Relaxed structures from a DFT study of SiCl adsorbed on W(110)

They can include metastable forms and reference structures, such as a clean host or a free molecule. Learned potentials proposed many of the starting structures, and made any amorphous part.

A slab (ClSiW64), relaxed in rev-vdW-DF2 with the first 32 atoms held:
66
Lattice="10.9878 0 0 -3.6626 10.3594 0 0 0 25" pbc="T T F"
W 0 0 6
W 2.747 0 6
W 5.494 0 6
W 8.241 0 6
W -0.916 2.59 6
W 1.831 2.59 6
W 4.578 2.59 6
W 7.325 2.59 6
W -1.831 5.18 6
W 0.916 5.18 6
W 3.663 5.18 6
W 6.41 5.18 6
W -2.747 7.769 6
W 0 7.769 6
W 2.747 7.769 6
W 5.494 7.769 6
W 0.916 1.295 8.243
W 3.663 1.295 8.243
W 6.41 1.295 8.243
W 9.156 1.295 8.243
W 0 3.885 8.243
W 2.747 3.885 8.243
W 5.494 3.885 8.243
W 8.241 3.885 8.243
W -0.916 6.475 8.243
W 1.831 6.475 8.243
W 4.578 6.475 8.243
W 7.325 6.475 8.243
W -1.831 9.064 8.243
W 0.916 9.064 8.243
W 3.663 9.064 8.243
W 6.41 9.064 8.243
W 2.747 0 10.489
W 5.492 0.005 10.497
W 8.241 0 10.488
W -0.9 2.579 10.498
W 1.837 2.59 10.497
W 4.594 2.612 10.454
W 7.336 2.589 10.489
W -1.827 5.17 10.489
W 0.916 5.18 10.488
W 3.658 5.189 10.489
W 6.41 5.18 10.488
W 8.225 7.747 10.454
W -0.005 7.769 10.497
W 2.731 7.781 10.498
W 5.484 7.77 10.489
W -3.661 10.354 10.497
W 5.494 3.885 12.636
W 7.325 6.475 12.636
W 0.944 1.275 12.738
W 6.431 1.292 12.658
W 9.179 1.289 12.66
W 3.715 1.369 12.655
W 0.013 3.866 12.66
W 2.738 3.904 12.658
W 8.245 3.881 12.656
W -0.906 6.456 12.658
W 1.818 6.494 12.66
W 4.574 6.478 12.656
W -1.883 8.991 12.655
W 0.888 9.084 12.737
W 3.641 9.07 12.66
W 6.389 9.067 12.658
Si 2.746 0.002 14.455
Cl 2.749 0.011 16.523

A slab (ClSiW64), relaxed in rev-vdW-DF2 with the first 32 atoms held:
66
Lattice="10.9878 0 0 -3.6626 10.3594 0 0 0 25" pbc="T T F"
W 0 0 6
W 2.747 0 6
W 5.494 0 6
W 8.241 0 6
W -0.916 2.59 6
W 1.831 2.59 6
W 4.578 2.59 6
W 7.325 2.59 6
W -1.831 5.18 6
W 0.916 5.18 6
W 3.663 5.18 6
W 6.41 5.18 6
W -2.747 7.769 6
W 0 7.769 6
W 2.747 7.769 6
W 5.494 7.769 6
W 0.916 1.295 8.243
W 3.663 1.295 8.243
W 6.41 1.295 8.243
W 9.156 1.295 8.243
W 0 3.885 8.243
W 2.747 3.885 8.243
W 5.494 3.885 8.243
W 8.241 3.885 8.243
W -0.916 6.475 8.243
W 1.831 6.475 8.243
W 4.578 6.475 8.243
W 7.325 6.475 8.243
W -1.831 9.064 8.243
W 0.916 9.064 8.243
W 3.663 9.064 8.243
W 6.41 9.064 8.243
W 2.744 0.002 10.493
W 10.979 0.009 10.494
W 1.82 2.596 10.494
W 4.569 2.578 10.461
W 7.327 2.587 10.502
W 10.058 2.6 10.508
W -1.828 5.178 10.502
W 0.926 5.185 10.475
W 3.665 5.174 10.493
W 6.412 5.178 10.488
W -2.738 7.781 10.461
W 0.007 7.77 10.49
W 2.759 7.76 10.495
W 5.5 7.769 10.493
W 4.577 10.348 10.475
W 1.834 10.353 10.49
W 3.664 1.289 12.648
W 6.402 1.261 12.641
W -0.886 6.493 12.641
W -1.825 9.065 12.649
W 0.965 1.26 12.655
W 9.15 1.286 12.688
W 5.454 3.814 12.664
W 0.007 3.894 12.688
W 2.713 3.874 12.65
W 8.162 3.94 12.742
W 1.849 6.463 12.65
W 4.599 6.46 12.716
W 7.378 6.537 12.664
W 0.926 9.057 12.659
W 3.68 9.051 12.65
W 6.408 9.1 12.65
Si 6.354 5.219 14.475
Cl 9.544 2.965 14.598
